Relaxed structures from a DFT study of Si(CH3)2(OH) adsorbed on Mo(110)

They can include metastable forms and reference structures, such as a clean host or a free molecule. Learned potentials proposed many of the starting structures, and made any amorphous part.

A slab (C2H7Mo64OSi), relaxed in rev-vdW-DF2 with the first 32 atoms held:
75
Lattice="10.9074 0 0 -3.6358 10.2836 0 0 0 25" pbc="T T F"
Mo 0 0 6
Mo 2.727 0 6
Mo 5.454 0 6
Mo 8.181 0 6
Mo -0.909 2.571 6
Mo 1.818 2.571 6
Mo 4.545 2.571 6
Mo 7.272 2.571 6
Mo -1.818 5.142 6
Mo 0.909 5.142 6
Mo 3.636 5.142 6
Mo 6.363 5.142 6
Mo -2.727 7.713 6
Mo 0 7.713 6
Mo 2.727 7.713 6
Mo 5.454 7.713 6
Mo 0.909 1.285 8.226
Mo 3.636 1.285 8.226
Mo 6.363 1.285 8.226
Mo 9.089 1.285 8.226
Mo 0 3.856 8.226
Mo 2.727 3.856 8.226
Mo 5.454 3.856 8.226
Mo 8.181 3.856 8.226
Mo -0.909 6.427 8.226
Mo 1.818 6.427 8.226
Mo 4.545 6.427 8.226
Mo 7.272 6.427 8.226
Mo -1.818 8.998 8.226
Mo 0.909 8.998 8.226
Mo 3.636 8.998 8.226
Mo 6.363 8.998 8.226
Mo 2.726 0.003 10.466
Mo 5.446 0.005 10.471
Mo 8.181 -0.001 10.453
Mo 10.903 -0.001 10.46
Mo 1.816 2.559 10.458
Mo 4.535 2.576 10.474
Mo 7.261 2.578 10.469
Mo 9.998 2.569 10.454
Mo -1.818 5.141 10.465
Mo 0.912 5.14 10.456
Mo 3.651 5.146 10.454
Mo 6.364 5.144 10.459
Mo -2.727 7.718 10.469
Mo 0.002 7.711 10.464
Mo 2.729 7.711 10.453
Mo 5.455 7.716 10.462
Mo 0.879 1.286 12.593
Mo 6.395 1.26 12.565
Mo 9.094 1.285 12.605
Mo -0.003 3.855 12.603
Mo 2.701 3.853 12.608
Mo 8.201 3.866 12.587
Mo -0.91 6.429 12.603
Mo 1.823 6.412 12.604
Mo 4.539 6.44 12.584
Mo 7.284 6.441 12.602
Mo -1.827 8.987 12.599
Mo 0.913 8.968 12.578
Mo 3.639 8.987 12.604
Mo 6.35 9.001 12.606
Mo 3.619 1.274 12.706
Mo 5.474 3.866 12.691
H 3.925 0.364 14.662
Si 3.761 3.053 14.82
O 5.455 3.565 14.911
C 3.881 1.231 15.384
H 5.627 4.416 15.356
H 3.006 1.01 16.014
H 4.808 1.131 15.972
H 2.977 5.048 16.113
C 2.952 3.959 16.267
H 1.898 3.658 16.355
H 3.471 3.711 17.208

A slab (C2H7Mo64OSi), relaxed in rev-vdW-DF2 with the first 32 atoms held:
75
Lattice="10.9074 0 0 -3.6358 10.2836 0 0 0 25" pbc="T T F"
Mo 0 0 6
Mo 2.727 0 6
Mo 5.454 0 6
Mo 8.181 0 6
Mo -0.909 2.571 6
Mo 1.818 2.571 6
Mo 4.545 2.571 6
Mo 7.272 2.571 6
Mo -1.818 5.142 6
Mo 0.909 5.142 6
Mo 3.636 5.142 6
Mo 6.363 5.142 6
Mo -2.727 7.713 6
Mo 0 7.713 6
Mo 2.727 7.713 6
Mo 5.454 7.713 6
Mo 0.909 1.285 8.226
Mo 3.636 1.285 8.226
Mo 6.363 1.285 8.226
Mo 9.089 1.285 8.226
Mo 0 3.856 8.226
Mo 2.727 3.856 8.226
Mo 5.454 3.856 8.226
Mo 8.181 3.856 8.226
Mo -0.909 6.427 8.226
Mo 1.818 6.427 8.226
Mo 4.545 6.427 8.226
Mo 7.272 6.427 8.226
Mo -1.818 8.998 8.226
Mo 0.909 8.998 8.226
Mo 3.636 8.998 8.226
Mo 6.363 8.998 8.226
Mo 8.172 0.006 10.475
Mo 10.902 0.007 10.465
Mo 1.821 2.57 10.463
Mo 4.548 2.568 10.457
Mo 7.28 2.577 10.459
Mo 9.997 2.571 10.467
Mo -1.82 5.148 10.462
Mo 0.905 5.141 10.47
Mo 3.637 5.139 10.46
Mo 6.364 5.144 10.455
Mo -2.727 7.713 10.454
Mo -0.003 7.712 10.463
Mo 2.726 7.71 10.459
Mo 5.443 7.719 10.467
Mo -0.905 10.282 10.452
Mo 1.818 10.268 10.456
Mo 0.937 1.288 12.575
Mo 3.651 1.288 12.602
Mo 6.36 1.308 12.612
Mo 0.006 3.867 12.598
Mo 2.726 3.856 12.6
Mo 5.454 3.862 12.603
Mo 8.169 3.886 12.593
Mo -0.919 6.436 12.605
Mo 1.813 6.411 12.598
Mo 4.545 6.409 12.587
Mo 7.271 6.426 12.613
Mo -1.81 9 12.606
Mo 0.891 9.002 12.586
Mo 6.398 8.978 12.559
Mo 9.099 1.302 12.7
Mo 3.63 8.977 12.692
H 10.05 1.329 14.673
Si 7.458 0.595 14.838
O 3.777 9.122 14.937
H 4.556 8.648 15.283
C 9.223 1.083 15.401
H 9.65 0.264 16.004
H 9.137 1.988 16.022
H 5.323 0.736 16.118
C 6.337 1.137 16.255
H 6.272 2.234 16.293
H 6.743 0.768 17.212

A slab (C2H7Mo64OSi), relaxed in rev-vdW-DF2 with the first 32 atoms held:
75
Lattice="10.9074 0 0 -3.6358 10.2836 0 0 0 25" pbc="T T F"
Mo 0 0 6
Mo 2.727 0 6
Mo 5.454 0 6
Mo 8.181 0 6
Mo -0.909 2.571 6
Mo 1.818 2.571 6
Mo 4.545 2.571 6
Mo 7.272 2.571 6
Mo -1.818 5.142 6
Mo 0.909 5.142 6
Mo 3.636 5.142 6
Mo 6.363 5.142 6
Mo -2.727 7.713 6
Mo 0 7.713 6
Mo 2.727 7.713 6
Mo 5.454 7.713 6
Mo 0.909 1.285 8.226
Mo 3.636 1.285 8.226
Mo 6.363 1.285 8.226
Mo 9.089 1.285 8.226
Mo 0 3.856 8.226
Mo 2.727 3.856 8.226
Mo 5.454 3.856 8.226
Mo 8.181 3.856 8.226
Mo -0.909 6.427 8.226
Mo 1.818 6.427 8.226
Mo 4.545 6.427 8.226
Mo 7.272 6.427 8.226
Mo -1.818 8.998 8.226
Mo 0.909 8.998 8.226
Mo 3.636 8.998 8.226
Mo 6.363 8.998 8.226
Mo 6.381 5.154 10.438
Mo 0.002 0.003 10.468
Mo 5.442 0.007 10.464
Mo 8.179 0 10.46
Mo -0.909 2.573 10.461
Mo 1.831 2.564 10.476
Mo 4.532 2.574 10.471
Mo 7.272 2.576 10.458
Mo -1.818 5.142 10.454
Mo 0.918 5.136 10.466
Mo 3.64 5.139 10.473
Mo -2.723 7.72 10.464
Mo -0.003 7.709 10.453
Mo 2.727 7.716 10.457
Mo 5.449 7.712 10.466
Mo -0.91 10.277 10.456
Mo 0.894 1.272 12.588
Mo 6.393 1.28 12.582
Mo 9.091 1.282 12.603
Mo 5.474 3.847 12.615
Mo 8.164 3.849 12.607
Mo -0.024 3.853 12.575
Mo -0.919 6.427 12.599
Mo 7.269 6.406 12.595
Mo 1.806 6.466 12.582
Mo 4.537 6.452 12.6
Mo -1.824 8.982 12.599
Mo 0.914 8.978 12.586
Mo 3.638 9.001 12.615
Mo 6.358 8.997 12.606
Mo 3.625 1.252 12.684
Mo 2.734 3.885 12.697
H 1.789 4.291 14.646
Si 4.205 3.139 14.809
O 3.797 1.429 14.937
H 4.504 0.83 15.243
C 2.56 3.922 15.386
H 2.023 3.177 15.993
H 2.798 4.814 15.985
H 6.361 2.879 16.058
C 5.428 3.437 16.217
H 5.679 4.506 16.272
H 4.974 3.127 17.174

A slab (C2H7Mo64OSi), relaxed in rev-vdW-DF2 with the first 32 atoms held:
75
Lattice="10.9074 0 0 -3.6358 10.2836 0 0 0 25" pbc="T T F"
Mo 0 0 6
Mo 2.727 0 6
Mo 5.454 0 6
Mo 8.181 0 6
Mo -0.909 2.571 6
Mo 1.818 2.571 6
Mo 4.545 2.571 6
Mo 7.272 2.571 6
Mo -1.818 5.142 6
Mo 0.909 5.142 6
Mo 3.636 5.142 6
Mo 6.363 5.142 6
Mo -2.727 7.713 6
Mo 0 7.713 6
Mo 2.727 7.713 6
Mo 5.454 7.713 6
Mo 0.909 1.285 8.226
Mo 3.636 1.285 8.226
Mo 6.363 1.285 8.226
Mo 9.089 1.285 8.226
Mo 0 3.856 8.226
Mo 2.727 3.856 8.226
Mo 5.454 3.856 8.226
Mo 8.181 3.856 8.226
Mo -0.909 6.427 8.226
Mo 1.818 6.427 8.226
Mo 4.545 6.427 8.226
Mo 7.272 6.427 8.226
Mo -1.818 8.998 8.226
Mo 0.909 8.998 8.226
Mo 3.636 8.998 8.226
Mo 6.363 8.998 8.226
Mo 1.822 2.569 10.446
Mo -1.81 5.156 10.448
Mo 6.369 5.151 10.449
Mo 8.176 0.002 10.471
Mo 10.892 0.008 10.467
Mo 4.541 2.566 10.456
Mo 7.271 2.571 10.479
Mo 9.992 2.568 10.472
Mo 0.916 5.142 10.463
Mo 3.647 5.134 10.466
Mo 0 7.717 10.467
Mo 2.732 7.707 10.463
Mo 5.456 7.715 10.456
Mo 8.176 7.716 10.464
Mo -0.92 10.283 10.458
Mo 1.812 10.274 10.459
Mo 6.298 1.207 12.623
Mo 0.91 1.307 12.617
Mo 3.576 1.297 12.589
Mo 2.756 3.848 12.615
Mo 0.054 3.887 12.558
Mo 8.165 3.884 12.613
Mo -0.907 6.434 12.608
Mo 1.814 6.435 12.605
Mo 4.563 6.414 12.603
Mo 7.269 6.416 12.594
Mo -1.823 8.995 12.601
Mo 0.89 8.965 12.587
Mo 3.649 8.952 12.589
Mo 6.344 9.031 12.61
Mo 9.149 1.296 12.671
Mo 5.467 3.845 12.669
O 8.461 2.693 14.509
H 6.166 0.255 14.668
Si 6.653 2.875 14.787
H 9.124 3.043 15.138
C 6.296 1.101 15.395
H 5.349 1.128 15.957
H 7.123 0.787 16.055
H 7.06 4.913 16.163
C 6.587 3.937 16.343
H 5.537 4.123 16.616
H 7.079 3.436 17.193

A slab (C2H7Mo64OSi), relaxed in rev-vdW-DF2 with the first 32 atoms held:
75
Lattice="10.9074 0 0 -3.6358 10.2836 0 0 0 25" pbc="T T F"
Mo 0 0 6
Mo 2.727 0 6
Mo 5.454 0 6
Mo 8.181 0 6
Mo -0.909 2.571 6
Mo 1.818 2.571 6
Mo 4.545 2.571 6
Mo 7.272 2.571 6
Mo -1.818 5.142 6
Mo 0.909 5.142 6
Mo 3.636 5.142 6
Mo 6.363 5.142 6
Mo -2.727 7.713 6
Mo 0 7.713 6
Mo 2.727 7.713 6
Mo 5.454 7.713 6
Mo 0.909 1.285 8.226
Mo 3.636 1.285 8.226
Mo 6.363 1.285 8.226
Mo 9.089 1.285 8.226
Mo 0 3.856 8.226
Mo 2.727 3.856 8.226
Mo 5.454 3.856 8.226
Mo 8.181 3.856 8.226
Mo -0.909 6.427 8.226
Mo 1.818 6.427 8.226
Mo 4.545 6.427 8.226
Mo 7.272 6.427 8.226
Mo -1.818 8.998 8.226
Mo 0.909 8.998 8.226
Mo 3.636 8.998 8.226
Mo 6.363 8.998 8.226
Mo 2.709 7.698 10.436
Mo 5.455 0 10.462
Mo 10.897 0.003 10.474
Mo -0.909 2.575 10.463
Mo 1.819 2.567 10.466
Mo 4.547 2.569 10.462
Mo 7.276 2.566 10.464
Mo -1.817 5.145 10.455
Mo 0.903 5.133 10.466
Mo 3.638 5.143 10.463
Mo 6.363 5.139 10.454
Mo -0.003 7.713 10.456
Mo 5.449 7.714 10.466
Mo 8.17 7.721 10.466
Mo -0.907 10.282 10.459
Mo 4.558 10.279 10.47
Mo 0.943 1.295 12.585
Mo 3.641 1.291 12.605
Mo 6.339 1.291 12.601
Mo 0.007 3.867 12.592
Mo 2.732 3.863 12.604
Mo 5.449 3.856 12.609
Mo 8.167 3.884 12.584
Mo -0.904 6.427 12.6
Mo 1.829 6.449 12.591
Mo 4.556 6.414 12.599
Mo 7.276 6.396 12.584
Mo -1.793 8.999 12.591
Mo 0.916 9.011 12.606
Mo 3.618 9.011 12.604
Mo 9.1 1.314 12.669
Mo 6.394 8.961 12.696
H 9.339 2.138 14.682
Si 4.84 9.862 14.767
O 6.404 9.041 14.96
H 6.337 8.118 15.271
C 8.961 1.327 15.365
H 8.093 1.771 15.874
H 3.571 8.103 16.037
H 9.787 1.179 16.081
C 3.791 9.17 16.181
H 2.833 9.707 16.234
H 4.332 9.308 17.133
